Relaxed structures: amorphous SiO2/HfO2 with an oxide layer of 75% La and 25% Ta

Each slab has the added oxide between SiO2 below and HfO2 above. Learned potentials melted, quenched and relaxed it. DFT then relaxed only its middle, for up to 12 steps.

A slab (Hf24La6O110Si24Ta2), relaxed in r2SCAN:
166
Lattice="10.5 0 0 0 10.5 0 0 0 30" pbc="T T F"
O 3.696 0.195 5.435
O 1.957 2.213 5.473
O 0.95 10.071 5.522
O 6.264 9.827 5.636
O 7.103 7.134 5.809
O 8.821 9.131 5.819
Si 2.177 0.62 5.896
O 6.562 4.452 5.903
O 9.173 5.46 5.899
O 1.336 4.87 5.989
O 3.919 3.954 6.248
O 0.394 7.495 6.15
Si 5.102 0.3 6.292
Si 2.313 3.588 6.339
Si 7.601 5.665 6.346
Si 7.304 8.705 6.264
Si 10.387 9.056 6.306
O 5.554 1.892 6.412
Si 0.138 5.901 6.5
Si 5.445 3.518 6.706
O 2.238 0.575 7.504
O 10.259 9.547 7.849
O 4.855 10.169 7.776
O 2.057 3.175 7.887
O 6.982 8.707 7.877
O 7.612 5.646 7.968
O 0.058 5.784 8.115
O 5.776 3.847 8.296
Si 1.889 1.726 8.572
Si 5.565 8.991 8.642
O 4.657 7.613 8.681
O 0.335 1.472 8.968
O 2.453 6.287 9.001
Si 6.919 4.729 9.1
Si 10.296 10.442 9.178
Si 0.961 5.827 9.41
O 8.693 0.018 9.481
Si 3.473 7.278 9.752
O 2.845 1.434 9.877
O 8.196 4.233 10.038
O 6.194 9.426 10.082
O 1.072 4.443 10.225
O 0.158 7.004 10.174
O 5.99 5.355 10.309
O 2.64 8.574 10.251
O 0.465 9.856 10.459
Si 7.706 9.898 10.613
O 3.981 6.693 11.141
O 8.554 8.543 11.164
Si 1.607 9.188 11.314
Si 9.746 7.504 11.389
Si 2.901 1.329 11.531
Si 8.622 4.498 11.606
O 7.476 0.546 11.675
Si 0.995 3.773 11.704
Si 5.244 5.839 11.695
O 1.683 2.346 11.931
O 9.919 3.608 11.986
O 9.104 6.109 12.004
O 2.364 10.345 12.13
O 4.273 1.608 12.272
O 0.598 8.187 12.26
O 4.448 4.711 12.626
O 6.178 6.716 12.636
O 7.489 4.149 12.673
O 1.733 4.796 12.712
La 6.485 1.83 13.127
Si 3.116 4.77 13.596
La 7.553 6.106 14.237
O 7.162 0.009 14.344
O 2.898 6.147 14.479
O 8.797 8.196 14.505
O 3.188 3.577 14.705
La 0.87 7.561 14.671
Si 7.815 9.337 15.145
O 10.06 5.63 15.155
O 7.287 2.937 15.47
O 5.666 5.314 15.715
O 1.097 9.622 15.683
La 3.123 1.417 15.88
O 6.623 8.365 15.886
O 4.563 10.194 16.082
O 8.587 9.894 16.496
La 3.336 5.307 16.616
Ta 6.554 4.029 16.677
Si 5.264 8.906 16.693
O 8.162 5.284 16.922
O 1.088 1.536 17.015
O 4.823 3.022 17.044
Ta 10.224 5.285 16.979
O 0.992 6.822 16.984
O 4.328 7.614 17
Hf 10.428 10.394 16.998
O 1.148 4.106 17.077
La 7.998 7.765 18.248
O 5.873 9.129 18.271
O 10.296 9.044 18.484
O 9.718 3.69 18.644
O 3.122 1.117 18.686
O 6.659 3.761 18.699
O 9.724 1.099 18.778
Hf 1.129 2.585 18.81
O 2.924 3.609 18.826
O 9.935 6.314 18.773
O 6.147 6.435 18.814
O 6.459 1.264 18.928
O 2.891 6.295 18.892
O 2.788 8.872 18.862
Hf 4.671 2.447 19.081
Hf 1.201 7.626 19.117
Hf 4.498 7.674 19.15
Hf 8.163 2.416 19.32
O 8.072 9.239 20.077
Hf 9.898 10.243 20.342
Hf 2.858 10.342 20.294
Hf 6.343 10.307 20.318
O 1.05 3.935 20.45
Hf 2.883 4.947 20.406
Hf 9.807 5.053 20.393
Hf 6.437 5.163 20.361
O 4.738 3.917 20.491
O 1.145 1.203 20.58
O 1.067 9.124 20.642
O 4.676 9.159 20.558
O 8.145 3.842 20.726
O 4.611 1.185 20.801
O 1.111 6.434 20.798
O 4.592 6.417 20.843
O 8.123 6.39 20.767
O 8.174 1.14 20.878
O 2.87 0.035 22.465
O 6.375 0.035 22.465
O 9.873 0.035 22.466
O 2.877 5.286 22.465
O 6.379 5.285 22.462
O 9.875 5.284 22.464
O 2.878 2.563 22.665
O 6.38 2.564 22.662
O 9.878 2.563 22.663
O 2.877 7.814 22.66
O 6.376 7.813 22.657
O 9.877 7.813 22.66
Hf 4.63 1.453 22.95
Hf 1.127 6.702 22.947
Hf 4.626 6.702 22.945
Hf 8.127 6.701 22.944
Hf 1.127 1.451 22.951
Hf 8.127 1.45 22.951
Hf 6.38 4.04 24.05
Hf 2.876 9.289 24.05
Hf 6.375 9.286 24.049
Hf 9.875 9.287 24.05
Hf 2.878 4.037 24.052
Hf 9.877 4.037 24.051
O 1.124 0.083 24.424
O 4.624 0.084 24.422
O 8.125 0.084 24.426
O 1.128 5.332 24.42
O 4.63 5.333 24.419
O 8.127 5.336 24.422
O 1.127 2.891 24.479
O 4.631 2.893 24.476
O 8.128 2.894 24.476
O 1.126 8.142 24.472
O 4.627 8.141 24.473
O 8.124 8.143 24.469

A slab (Hf24La6O110Si24Ta2), relaxed in r2SCAN:
166
Lattice="10.5 0 0 0 10.5 0 0 0 30" pbc="T T F"
O 8.274 3.358 5.412
O 6.327 1.685 5.494
O 5.627 4.313 5.728
O 10.084 5.055 5.822
O 4.597 10.316 5.854
O 1.891 0.118 5.953
Si 6.782 3.162 5.984
O 0.167 2.249 6.127
Si 9.652 3.538 6.268
O 1.067 7.062 6.274
O 9.02 7.674 6.294
O 9.786 10.264 6.253
Si 5.993 0.391 6.422
O 7.184 9.766 6.356
O 3.271 8.268 6.494
O 3.303 5.57 6.569
Si 10.114 6.482 6.632
Si 3.222 9.884 6.574
Si 0.534 0.724 6.656
Si 8.67 9.215 6.784
Si 4.653 4.762 6.994
Si 2.508 6.942 6.986
O 6.888 3.154 7.612
O 4.352 3.371 7.83
O 5.704 0.952 7.945
O 9.363 3.619 7.852
O 5.41 5.811 7.959
O 3.261 10.345 8.126
O 9.987 6.098 8.224
O 0.81 0.624 8.286
Si 5.638 2.513 8.419
O 8.748 9.251 8.406
O 2.224 7.022 8.579
Si 9.175 4.836 8.89
O 6.569 7.898 8.904
Si 2.168 0.381 9.175
O 7.698 5.417 9.154
Si 6.348 6.304 9.159
O 2.783 1.832 9.644
Si 7.761 8.805 9.617
O 5.415 2.382 10.043
O 9.968 4.267 10.147
Si 2.039 7.072 10.164
O 7.216 10.104 10.404
O 0.619 7.77 10.497
O 1.916 10.097 10.541
Si 3.988 1.759 10.682
O 1.86 5.542 10.723
O 5.862 6.181 10.723
O 8.579 7.912 10.714
O 3.262 7.963 10.781
O 4.352 0.174 11.07
Si 0.498 4.826 11.258
Si 3.151 9.471 11.433
Si 9.9 7.493 11.523
La 6.769 0.998 11.953
O 3.746 2.561 12.02
O 10.034 5.92 12.002
O 0.865 3.527 12.103
Si 6.147 6.101 12.387
O 6.441 4.524 12.768
O 10.24 8.256 12.918
O 3.026 9.429 12.988
O 7.5 6.802 13.059
O 9.617 1.901 13.229
O 4.988 6.91 13.208
Si 0.485 2.78 13.486
O 7.893 10.425 13.544
Si 3.279 2.533 13.586
O 1.792 1.802 13.788
O 3.039 4.022 14.085
O 1.5 6.353 14.122
Si 0.286 7.453 14.228
O 4.493 1.736 14.296
Si 8.754 1.051 14.384
La 7.995 4.747 14.425
O 0.198 3.888 14.616
La 3.46 7.843 14.607
O 7.598 2.157 14.805
O 9.498 6.836 15.027
La 7.356 8.3 15.025
O 0.861 8.5 15.327
O 9.692 0.504 15.514
Ta 1.971 4.801 15.555
Hf 5.771 1.977 15.776
O 6.164 10.377 15.944
O 5.776 3.902 16.027
O 7.016 6.165 15.952
O 3.415 9.886 16.024
O 3.561 5.713 16.127
La 1.247 0.264 16.494
O 1.97 3.141 16.538
O 5.135 7.925 16.579
O 0.865 5.679 16.837
Hf 10.25 7.404 16.97
Hf 5.506 5.662 17.065
O 8.492 8.419 17.144
Ta 4.886 9.697 17.218
O 4.924 1.511 17.57
O 0.969 8.702 17.873
O 0.435 1.498 18.371
Hf 1.374 3.267 18.467
O 6.066 4.228 18.596
O 3.196 4.356 18.702
O 9.587 6.788 18.736
O 6.28 9.443 18.668
O 3.413 9.816 18.683
O 6.426 6.639 18.786
O 10.1 4.032 18.956
Hf 4.636 2.873 19.081
Hf 7.872 7.987 19.093
Hf 2.114 8.257 19.403
O 2.719 2.03 19.469
O 3.649 7.002 19.479
O 7.503 1.534 19.567
La 9.496 1.84 20.199
Hf 6.692 5.236 20.317
Hf 9.97 5.524 20.311
O 1.218 6.67 20.319
Hf 6.471 0.07 20.355
Hf 2.946 5.431 20.406
Hf 3.261 0.37 20.464
O 4.972 1.55 20.521
O 8.156 6.615 20.657
O 8.117 9.392 20.67
O 1.288 4.156 20.823
O 4.786 4.385 20.846
O 1.613 9.589 20.779
O 8.299 4.079 20.856
O 4.739 9.523 20.946
O 3.037 0.201 22.5
O 6.538 0.205 22.502
O 10.029 0.206 22.501
O 3.038 5.452 22.505
O 6.539 5.457 22.506
O 10.03 5.457 22.507
O 3.041 2.926 22.696
O 6.542 2.928 22.701
O 10.04 2.93 22.699
O 3.04 8.175 22.698
O 6.54 8.178 22.702
O 10.039 8.178 22.699
Hf 1.291 4.041 22.987
Hf 4.791 4.042 22.987
Hf 8.29 4.046 22.99
Hf 1.291 9.29 22.983
Hf 4.792 9.29 22.984
Hf 8.29 9.295 22.987
Hf 3.041 1.454 24.083
Hf 6.541 1.455 24.087
Hf 10.039 1.456 24.085
Hf 3.04 6.705 24.087
Hf 6.541 6.706 24.091
Hf 10.039 6.707 24.09
O 1.288 0.16 24.453
O 4.789 0.16 24.455
O 8.288 0.162 24.463
O 1.292 2.601 24.512
O 4.79 2.601 24.513
O 8.291 2.603 24.514
O 1.289 5.411 24.458
O 4.79 5.41 24.46
O 8.288 5.413 24.469
O 1.291 7.853 24.513
O 4.79 7.853 24.515
O 8.291 7.854 24.516

A slab (Hf24La6O110Si24Ta2), relaxed in r2SCAN:
166
Lattice="10.5 0 0 0 10.5 0 0 0 30" pbc="T T F"
O 10.432 10.447 5.218
O 2.629 0.649 5.319
O 0.204 5.222 5.316
O 7.85 9.579 5.341
O 2.8 4.302 5.436
O 0.784 2.546 5.497
O 5.471 4.987 5.548
O 8.093 5.905 5.507
O 6.049 7.687 5.701
O 9.876 7.841 5.67
O 5.212 10.276 5.715
Si 1.084 0.961 5.8
Si 1.238 4.073 5.897
Si 9.383 9.387 5.911
O 4.524 2.376 6.032
Si 6.55 6.152 6.014
Si 9.622 6.257 6.017
Si 4.257 4.004 6.131
Si 6.425 9.243 6.099
Si 4.026 0.804 6.188
O 1.032 0.646 7.388
O 1.184 4.244 7.509
O 9.28 9.691 7.516
O 6.723 6.075 7.609
O 9.85 6.064 7.635
O 3.598 0.367 7.721
O 4.113 4.438 7.689
O 6.734 9.429 7.701
Si 2.177 0.593 8.51
Si 0.467 5.274 8.529
Si 8.024 10.09 8.465
O 7.815 1.216 8.555
O 5.628 2.714 8.835
O 1.442 6.533 8.963
Si 4.716 4.046 9.13
O 1.881 9.475 9.143
Si 6.519 6.41 9.17
O 5.59 7.729 9.342
Si 6.965 2.18 9.542
O 2.067 1.69 9.643
O 10.345 4.362 9.74
O 5.639 5.177 9.776
Si 1.834 7.943 9.773
O 7.912 6.605 9.925
O 8.505 9.776 10.004
O 7.928 3.41 10.073
O 3.508 3.755 10.169
O 3.267 7.665 10.467
O 9.67 1.668 10.602
Si 9.462 3.257 10.586
Si 4.794 8.126 10.688
O 6.448 1.333 10.8
Si 2.796 2.488 10.865
O 4.863 9.733 10.895
O 0.729 7.778 11.004
Si 9.218 0.194 11.177
O 3.885 1.543 11.539
Si 5.206 0.644 11.578
O 0.153 10.181 11.671
La 9.011 6.328 11.806
O 1.693 2.943 11.941
O 5.517 7.378 11.909
O 9.767 3.816 12.131
Si 0.596 8.762 12.339
O 8.229 0.147 12.447
O 5.706 0.52 13.102
Si 0.588 3.273 13.083
O 5.193 4.918 13.114
O 9.829 8.08 13.096
Si 5.739 6.423 13.233
O 1.859 8.837 13.283
O 7.378 6.433 13.493
Si 7.185 0.233 13.687
O 0.054 2.021 13.942
O 1.083 4.463 14.053
O 4.852 7.076 14.446
O 3.574 2.256 14.464
O 7.819 1.482 14.574
O 7.075 9.422 14.585
La 3.761 4.65 14.813
La 8.482 7.757 15.312
Ta 9.456 1.478 15.49
La 1.432 8.611 15.452
O 10.028 10.218 15.523
O 10.352 6.603 15.571
La 5.081 8.723 16.035
Ta 4.032 1.726 16.124
O 9.665 3.381 16.117
Hf 0.578 4.859 16.094
O 5.438 0.528 16.154
O 2.694 0.062 16.381
O 5.074 3.337 16.401
O 2.294 6.54 16.366
O 2.192 3.538 16.512
O 6.743 7.057 16.628
O 8.51 1.246 17.238
La 7.377 3.58 17.411
O 8.748 5.577 17.988
O 3.469 8.594 18.043
O 0.923 8.746 18.105
O 8.621 8.727 18.147
O 3.526 1.766 18.195
O 0.835 5.078 18.19
O 0.941 1.621 18.252
O 6.105 8.969 18.255
O 3.385 5.194 18.392
Hf 2.246 6.912 18.403
Hf 2.208 10.441 18.389
Hf 7.442 0.043 18.5
Hf 2.333 3.467 18.52
Hf 7.376 6.973 18.555
O 6.378 1.875 18.742
O 6.265 5.14 18.747
O 9.018 3.362 19.52
Hf 10.045 8.701 19.649
Hf 9.907 5.237 19.662
Hf 10.176 1.768 19.777
Hf 4.756 8.721 19.753
O 8.913 0.123 19.852
Hf 4.791 1.637 19.879
Hf 4.722 5.353 19.907
O 3.628 10.452 19.89
O 0.893 6.954 20.048
O 3.601 7.055 20.014
O 3.94 3.438 20.11
O 8.869 7.009 20.101
O 1.085 3.383 20.218
O 0.936 10.368 20.22
O 6.18 7.143 20.311
O 6.18 10.454 20.279
O 10.314 5.194 21.834
O 4.974 8.798 21.796
O 10.304 1.675 21.902
O 5.076 5.306 21.911
O 10.28 8.661 21.901
O 5.128 1.751 22.028
O 2.393 5.255 22.03
O 2.316 8.717 21.971
O 2.333 1.599 22.117
Hf 1.493 3.462 22.258
O 7.588 4.955 22.32
Hf 1.286 6.917 22.277
Hf 1.204 10.413 22.341
Hf 6.319 10.412 22.264
Hf 6.529 6.782 22.448
O 7.564 8.807 22.491
O 7.639 1.323 22.916
Hf 6.44 3.26 23.406
Hf 3.803 8.69 23.386
Hf 9.167 5.141 23.504
Hf 3.922 5.391 23.54
Hf 9.225 8.482 23.542
Hf 3.855 1.503 23.638
Hf 9.4 1.803 23.637
O 3.079 3.467 23.709
O 0.163 3.466 23.784
O 10.473 6.893 23.846
O 5.151 7.219 23.822
O 5.098 10.226 23.834
O 2.659 7.008 23.875
O 2.548 10.35 23.947
O 8.033 6.833 23.965
O 10.071 10.378 23.99
O 8.25 3.413 24.346
O 5.611 4.746 24.326
O 5.38 2.194 24.646

A slab (Hf24La6O110Si24Ta2), relaxed in r2SCAN:
166
Lattice="10.5 0 0 0 10.5 0 0 0 29" pbc="T T F"
O 8.019 7.15 5.016
O 6.321 9.27 5.122
O 5.318 6.712 5.268
O 4.869 4.063 5.409
O 8.17 0.663 5.472
O 5.598 1.404 5.643
Si 6.573 7.713 5.594
O 0.346 6.641 5.664
O 3.066 2.214 5.822
Si 6.651 0.181 5.908
O 2.818 5.676 5.915
Si 4.449 5.534 6.009
O 0.367 1.914 6.06
Si 4.62 2.615 6.141
Si 9.285 6.987 6.055
O 8.524 3.012 6.241
Si 9.27 1.555 6.337
O 1.88 10.378 6.387
Si 1.857 1.486 6.619
Si 1.638 6.504 6.665
O 9.398 8.479 6.707
O 8.886 5.684 6.937
O 2.342 7.92 6.985
O 6.735 7.722 7.214
Si 8.494 4.187 7.353
O 6.513 10.289 7.507
O 4.791 5.529 7.604
Si 1.972 9.331 7.62
O 9.37 0.597 7.66
O 4.869 2.918 7.743
Si 9.541 9.507 7.963
O 7.057 4.287 8.054
O 1.124 5.967 8.132
O 2.27 1.735 8.207
Si 6.81 8.898 8.324
O 9.59 3.572 8.382
Si 5.484 4.293 8.398
O 0.569 9.319 8.456
O 3.149 9.835 8.612
O 8.335 9.015 8.941
Si 2.652 0.664 9.448
O 5.835 8.733 9.593
Si 1.378 6.102 9.723
Si 9.911 3.948 9.95
O 5.176 4.381 9.951
O 2.553 5.043 10.018
O 10.417 5.499 10.231
O 1.764 7.573 10.272
O 3.67 1.446 10.431
O 1.714 10.321 10.537
O 0.531 2.997 10.624
O 8.516 3.847 10.798
Si 3.903 4.817 10.886
Si 2.161 8.883 11.201
Si 5.482 8.967 11.173
O 3.836 8.945 11.372
O 4.307 6.096 11.683
O 6.081 10.381 11.72
O 9.674 7.964 11.818
Si 3.388 2.031 11.935
O 3.644 3.603 11.911
La 8.058 6.514 11.901
O 6.162 7.852 12.091
O 6.968 2.25 12.272
Si 0.616 2.741 12.271
Si 8.295 3.161 12.314
O 1.883 1.7 12.416
O 9.589 2.212 12.584
O 1.615 8.679 12.706
Si 6.085 1.036 12.836
O 4.485 1.463 13.017
O 8.109 4.478 13.214
O 0.911 3.927 13.284
La 3.991 7.285 13.473
Ta 10.13 8.529 13.568
O 9.06 9.915 13.979
O 8.754 7.281 14.15
O 6.437 0.835 14.422
O 5.103 8.906 14.721
O 5.794 5.992 14.833
O 0.951 0.826 14.989
O 3.003 6.018 15.262
O 0.718 8.45 15.282
O 3.655 3.227 15.368
Hf 4.959 1.807 15.541
La 1.069 3.344 15.539
La 8.299 5.248 15.546
O 0.095 5.555 15.655
La 7.481 9.045 15.651
O 3.608 0.274 15.801
O 9.163 2.877 15.945
Hf 4.607 4.987 15.923
O 6.273 3.377 16.04
Si 4.303 9.275 16.064
Ta 1.622 10.292 16.293
Hf 1.461 6.751 16.382
O 2.911 8.522 16.409
Hf 7.81 2.277 17.138
O 8.209 7.183 17.089
O 8.058 0.189 17.259
O 5.38 9.191 17.262
O 1.784 1.422 17.424
O 5.477 1.499 17.46
O 1.913 4.826 17.45
O 0.551 9.632 17.675
O 4.931 5.677 17.757
O 8.206 4.424 18
O 1.088 7.079 18.413
O 8.606 1.939 18.957
Hf 8.307 7.011 19.021
O 3.547 3.21 19.229
La 4.889 8.123 19.203
O 7.17 8.636 19.209
Hf 8.395 10.277 19.242
Hf 1.615 1.847 19.309
Hf 1.424 5.273 19.257
Hf 5.028 1.635 19.372
O 0.358 3.42 19.387
Hf 4.929 4.702 19.478
O 2.916 8.751 19.519
Hf 1.037 8.974 19.461
O 6.267 3.215 19.552
O 9.562 8.488 19.599
Hf 8.801 3.764 19.68
O 0.087 0.504 19.894
O 9.886 5.715 19.941
O 6.607 0.55 20.012
O 3.211 0.835 20.024
O 3.251 5.872 20.03
O 6.639 6.007 19.974
O 1.424 4.533 21.637
O 4.92 4.535 21.64
O 8.429 4.537 21.639
O 1.42 9.784 21.632
O 4.929 9.786 21.633
O 8.424 9.787 21.632
O 1.428 1.813 21.82
O 4.923 1.813 21.825
O 8.425 1.812 21.826
O 1.425 7.059 21.83
O 4.925 7.061 21.827
O 8.423 7.062 21.828
Hf 3.174 0.695 22.111
Hf 6.674 0.696 22.113
Hf 10.176 0.694 22.112
Hf 3.174 5.942 22.122
Hf 6.673 5.945 22.119
Hf 10.174 5.943 22.122
Hf 1.427 3.277 23.218
Hf 4.923 3.278 23.22
Hf 8.427 3.278 23.218
Hf 1.424 8.528 23.217
Hf 4.925 8.53 23.216
Hf 8.424 8.533 23.217
O 3.174 2.125 23.645
O 6.674 2.131 23.641
O 10.178 2.128 23.639
O 3.17 4.569 23.596
O 6.675 4.571 23.59
O 10.179 4.571 23.596
O 3.177 7.379 23.648
O 6.673 7.382 23.645
O 10.172 7.381 23.645
O 3.172 9.819 23.579
O 6.676 9.825 23.588
O 10.174 9.823 23.587

A slab (Hf24La6O110Si24Ta2), relaxed in r2SCAN:
166
Lattice="10.5 0 0 0 10.5 0 0 0 30" pbc="T T F"
O 5.676 0.878 5.33
O 5.989 3.707 5.463
O 4.788 8.552 5.546
O 7.83 5.786 5.738
O 5.156 6.067 6.093
Si 5.198 10.013 6.15
Si 5.959 2.256 6.213
Si 6.423 5.077 6.239
O -0.001 6.681 6.185
O 2.629 6.923 6.225
Si 4.192 7.309 6.452
O 2.158 2.069 6.607
O 1.403 4.589 6.602
Si 8.938 6.659 6.593
O 8.448 8.192 6.586
O 8.978 0.225 6.821
O 7.445 2.252 6.836
O 3.774 10.405 6.819
Si 1.363 6.176 6.925
O 10.113 2.678 7.128
O 6.44 9.789 7.171
O 4.737 2.256 7.313
Si 1.163 3.161 7.289
Si 3.377 1.341 7.403
Si 8.837 1.728 7.433
Si 8.029 9.513 7.379
O 6.666 4.734 7.833
O 8.926 6.031 8.103
O 4.245 7.67 8.05
O 1.363 6.406 8.553
O 6.693 7.176 8.674
O 1.645 3.34 8.844
Si 7.486 5.762 8.787
O 2.813 1.052 8.9
O 8.643 1.626 9.041
O 8.263 9.516 8.989
Si 5.213 7.354 9.291
Si 2.529 2.364 9.806
Si 8.688 0.261 9.953
O 4.764 6.021 10.096
Si 0.946 6.314 10.132
O 4.028 2.86 10.244
O 7.534 5.083 10.231
O 5.023 8.593 10.394
O 0.197 4.919 10.522
O 0.024 7.575 10.648
O 10.059 10.207 10.67
O 2.309 6.327 11.016
O 1.656 2.143 11.098
O 7.687 0.661 11.165
O 8.921 3.011 11.338
Si 3.828 5.999 11.432
O 7.304 7.246 11.498
O 6.29 2.817 11.619
Si 10.269 8.882 11.598
Si 4.711 3.092 11.707
Si 7.538 5.663 11.735
Si 9.921 4.215 11.761
Si 7.715 2.1 11.943
Si 4.763 8.686 12.008
O 3.982 4.542 12.106
O 9.005 5.411 12.384
O 4.328 7.172 12.454
O 3.588 9.692 12.526
O 8.956 8.839 12.614
O 1.039 8.979 12.601
O 6.498 5.162 12.835
Si 7.504 8.133 12.83
O 6.167 9.139 12.807
O 4.085 2.186 12.892
Hf 2.082 2.593 12.984
O 0.305 3.663 12.992
Si 2.184 9.817 13.38
O 8.015 1.841 13.516
O 1.601 0.817 13.608
O 7.433 7.295 14.196
O 2.45 3.609 14.641
Ta 6.837 5.393 14.796
O 2.389 9.297 14.916
La 6.899 0.289 14.98
O 5.759 3.826 15.034
La 9.73 2.762 15.127
O 8.36 4.594 15.433
Hf 4.007 2.886 15.548
O 4.836 0.993 15.589
O 8.38 9.707 16.185
O 6.126 6.125 16.361
Hf 3.508 10.157 16.375
O 2.588 1.586 16.514
O 7.98 1.905 16.527
La 0.153 8.785 16.502
O 4.868 8.798 16.573
O 10.496 0.911 16.757
O 1.511 6.946 16.914
O 0.597 3.71 16.99
O 9.336 6.953 17.029
O 4.188 3.816 17.239
La 3.879 6.672 17.571
La 7.173 8.107 17.627
La 6.907 3.687 17.714
Ta 1.184 2.119 17.787
Hf 0.139 5.757 17.858
O 2.347 9.828 18.023
Hf 8.703 0.723 18.089
O 6.774 10.416 18.366
O 9.081 4.439 18.573
O 9.422 9.361 18.613
O 2.304 5.078 18.717
O 5.56 4.963 18.961
O 10.238 1.879 19.087
O 5.415 7.494 19.118
O 2.415 2.208 19.203
Hf 3.886 3.596 19.262
O 5.246 2.182 19.379
O 7.836 1.977 19.575
O 0.214 6.862 19.601
O 2.832 7.665 19.821
O 7.9 7.161 19.861
Hf 2.511 9.556 19.998
Hf 6.158 0.581 20.159
Hf 9.253 3.448 20.261
Hf 1.942 5.976 20.423
Hf 6.234 6.182 20.361
Hf 9.36 8.445 20.378
O 4.316 10.121 20.664
O 0.52 4.452 20.816
O 7.62 4.556 20.84
O 3.878 4.881 20.84
O 0.661 9.498 20.802
O 7.746 9.788 20.835
O 2.38 0.769 22.453
O 5.879 0.773 22.453
O 9.372 0.774 22.454
O 2.381 6.019 22.452
O 5.878 6.022 22.451
O 9.372 6.023 22.452
O 2.384 3.493 22.644
O 5.884 3.496 22.649
O 9.384 3.497 22.649
O 2.385 8.744 22.645
O 5.885 8.746 22.65
O 9.383 8.748 22.649
Hf 0.634 4.61 22.936
Hf 4.134 4.611 22.936
Hf 7.633 4.613 22.939
Hf 0.635 9.86 22.937
Hf 4.135 9.86 22.938
Hf 7.633 9.863 22.941
Hf 2.384 2.024 24.036
Hf 5.884 2.025 24.039
Hf 9.383 2.027 24.038
Hf 2.385 7.273 24.035
Hf 5.884 7.273 24.038
Hf 9.383 7.276 24.037
O 0.631 0.731 24.406
O 4.135 0.731 24.409
O 7.629 0.734 24.413
O 0.631 5.981 24.404
O 4.134 5.98 24.408
O 7.629 5.983 24.411
O 0.637 3.172 24.462
O 4.132 3.172 24.463
O 7.635 3.175 24.465
O 0.636 8.421 24.462
O 4.133 8.422 24.463
O 7.635 8.425 24.465
